Relaxed structures: P6/mmm YSi2(10-10) on I-42d CuAlTe2(110)

6 cells of YSi2(10-10) on 2 of CuAlTe2(110), with [1-210] along [1-10]; the film is strained by +4.6% and +0.3% in the plane and −2.8% along its normal. The learned potential PET-MAD placed the film on the substrate, for up to three pairs of terminations. DFT then relaxed up to 6 Å on each side of the interface, with the rest of the substrate held and the rest of the film rigid, and the same atoms of each slab alone.

The interface (18 Al, 18 Cu, 48 Si, 36 Te and 24 Y atoms), relaxed in r2SCAN+rVV10:
144
Lattice="4.9333 6.9338 0 -9.7455 6.9338 0 0 0 46.08" pbc="T T F"
Te -0.092 2.566 7.036
Te -2.498 9.5 7.036
Te -4.996 6.087 7.378
Te 2.344 6.087 7.378
Cu -0.404 0.307 8.078
Cu -2.81 7.241 8.078
Al 1.873 3.648 8.17
Al -0.533 10.582 8.17
Cu -0.842 3.397 9.33
Cu -3.248 10.33 9.33
Al -6.095 7.007 9.542
Al 1.245 7.007 9.542
Te -3.499 2.682 9.567
Te -1.187 5.999 9.551
Te -5.905 9.616 9.567
Te -3.593 12.933 9.551
Te 0.058 2.599 11.63
Cu -4.847 3.472 11.612
Te -2.348 9.533 11.63
Cu -7.253 10.406 11.612
Te -4.896 6.05 11.701
Te 2.444 6.05 11.701
Al -2.417 6.899 11.673
Al -4.823 13.833 11.673
Al -1.203 3.467 13.789
Te -8.505 6.098 13.827
Te -1.166 6.098 13.827
Cu -6.076 6.934 13.789
Cu 1.264 6.934 13.789
Te -6.083 9.503 13.751
Te 1.257 9.503 13.751
Al -3.609 10.401 13.789
Cu 0 0 15.916
Al -4.873 3.467 15.916
Al 2.467 3.467 15.916
Te -4.836 6.098 15.879
Te 2.504 6.098 15.879
Cu -2.406 6.934 15.916
Te -0.007 2.569 15.954
Te -2.413 9.503 15.954
Cu -1.203 3.467 18.044
Te -1.21 6.036 18.006
Al -6.076 6.934 18.044
Al 1.264 6.934 18.044
Cu -3.609 10.401 18.044
Te -3.616 12.97 18.006
Te -3.633 2.631 18.082
Te -6.039 9.565 18.082
Te 0.009 2.666 20.123
Te -2.317 9.545 20.092
Al -0.003 0.021 20.174
Cu -4.829 3.443 20.194
Cu 2.434 3.491 20.154
Te -4.866 6.006 20.201
Te 2.436 6.056 20.224
Al -2.391 6.919 20.2
Al -3.657 10.484 22.137
Cu -6.187 6.933 22.174
Te -6.061 9.484 22.182
Al -1.207 3.485 22.325
Te -8.603 6.13 22.348
Cu 1.242 6.922 22.343
Te 1.262 9.496 22.317
Te -1.206 6.126 22.46
Te 0.302 2.341 24.155
Al -5.009 3.697 24.297
Te 2.563 5.942 24.326
Cu -2.728 7.092 24.325
Te -5.154 6.28 24.416
Te -2.539 9.683 24.368
Al -7.047 10.306 24.507
Cu 4.368 7.301 25.559
Si -4.106 2.963 26.414
Si -8.529 6.078 26.503
Si -5.915 9.44 26.539
Si 0.468 4.944 26.586
Si -2.694 7.16 26.643
Si -2.202 1.625 26.682
Y 0.821 2.07 27.574
Y 3.298 5.516 27.601
Y -5.672 6.684 27.574
Y -3.232 10.12 27.583
Y -2.176 4.512 27.837
Y -0.019 7.577 27.836
Si -5.162 3.715 28.429
Si -8.533 6.098 28.791
Si -6.093 9.584 28.818
Si -2.007 1.478 28.938
Si 0.593 4.862 28.868
Si -2.868 7.278 28.881
Si -0.72 3.204 29.918
Si -4.093 5.426 29.866
Si 1.724 6.633 29.923
Si -7.298 7.805 29.858
Si -1.526 9.05 29.861
Si -4.803 11.296 29.863
Y -6.902 4.915 31.035
Y -0.379 0.31 31.072
Y -3.663 2.625 31.085
Y 2.101 3.762 31.107
Y -1.177 6.09 31.111
Y -4.449 8.374 31.08
Si -0.78 3.186 32.197
Si -4.029 5.497 32.197
Si 1.686 6.653 32.197
Si -7.277 7.808 32.197
Si -1.562 8.964 32.197
Si -4.811 11.275 32.197
Si -2.017 1.453 33.282
Si -5.265 3.764 33.282
Si 0.45 4.92 33.282
Si -8.514 6.076 33.282
Si -2.799 7.231 33.282
Si -6.047 9.543 33.282
Y 0.841 2.029 34.409
Y -2.407 4.34 34.409
Y 3.308 5.495 34.409
Y -5.656 6.651 34.409
Y 0.059 7.807 34.409
Y -3.189 10.118 34.409
Si -2.013 1.446 35.599
Si -5.261 3.757 35.599
Si 0.454 4.913 35.599
Si -8.51 6.068 35.599
Si -2.794 7.224 35.599
Si -6.043 9.535 35.599
Si -0.785 3.187 36.726
Si -4.033 5.498 36.726
Si 1.682 6.653 36.726
Si -7.282 7.809 36.726
Si -1.567 8.965 36.726
Si -4.815 11.276 36.726
Y -0.388 0.296 37.95
Y -3.636 2.608 37.95
Y 2.079 3.763 37.95
Y -6.885 4.919 37.95
Y -1.17 6.074 37.95
Y -4.418 8.386 37.95
Si -0.779 3.182 39.001
Si -4.028 5.494 39.001
Si 1.688 6.649 39.001
Si -7.276 7.805 39.001
Si -1.561 8.96 39.001
Si -4.809 11.272 39.001

The strained slab of P6/mmm YSi2(10-10) alone (48 Si and 24 Y atoms), relaxed in r2SCAN+rVV10:
72
Lattice="4.9333 6.9338 0 -9.7455 6.9338 0 0 0 25.6" pbc="T T F"
Si -2.039 1.469 6.623
Si -5.287 3.78 6.623
Si 0.428 4.936 6.623
Si -8.536 6.091 6.623
Si -2.821 7.247 6.623
Si -6.069 9.558 6.623
Y 0.818 2.047 7.686
Y -2.43 4.358 7.686
Y 3.285 5.513 7.686
Y -5.679 6.669 7.686
Y 0.037 7.825 7.686
Y -3.212 10.136 7.686
Si -2.039 1.469 8.889
Si -5.288 3.78 8.889
Si 0.427 4.936 8.889
Si -8.537 6.091 8.889
Si -2.821 7.247 8.889
Si -6.07 9.558 8.889
Si -0.806 3.202 9.953
Si -4.055 5.513 9.953
Si 1.66 6.669 9.953
Si -7.303 7.825 9.953
Si -1.588 8.98 9.953
Si -4.836 11.292 9.953
Y -0.415 0.313 11.147
Y -3.664 2.624 11.147
Y 2.052 3.78 11.147
Y -6.912 4.936 11.147
Y -1.197 6.091 11.147
Y -4.445 8.402 11.147
Si -0.805 3.202 12.259
Si -4.053 5.513 12.259
Si 1.662 6.669 12.259
Si -7.302 7.825 12.259
Si -1.586 8.98 12.259
Si -4.835 11.291 12.259
Si -2.041 1.47 13.345
Si -5.289 3.781 13.345
Si 0.426 4.936 13.345
Si -8.538 6.092 13.345
Si -2.823 7.248 13.345
Si -6.071 9.559 13.345
Y 0.817 2.045 14.472
Y -2.432 4.356 14.472
Y 3.284 5.512 14.472
Y -5.68 6.667 14.472
Y 0.035 7.823 14.472
Y -3.213 10.134 14.472
Si -2.037 1.462 15.662
Si -5.285 3.773 15.662
Si 0.43 4.929 15.662
Si -8.534 6.085 15.662
Si -2.818 7.24 15.662
Si -6.067 9.552 15.662
Si -0.809 3.203 16.788
Si -4.057 5.514 16.788
Si 1.658 6.67 16.788
Si -7.306 7.826 16.788
Si -1.591 8.981 16.788
Si -4.839 11.292 16.788
Y -0.412 0.313 18.012
Y -3.661 2.624 18.012
Y 2.055 3.78 18.012
Y -6.909 4.935 18.012
Y -1.194 6.091 18.012
Y -4.442 8.402 18.012
Si -0.803 3.199 19.063
Si -4.052 5.51 19.063
Si 1.663 6.665 19.063
Si -7.3 7.821 19.063
Si -1.585 8.977 19.063
Si -4.833 11.288 19.063
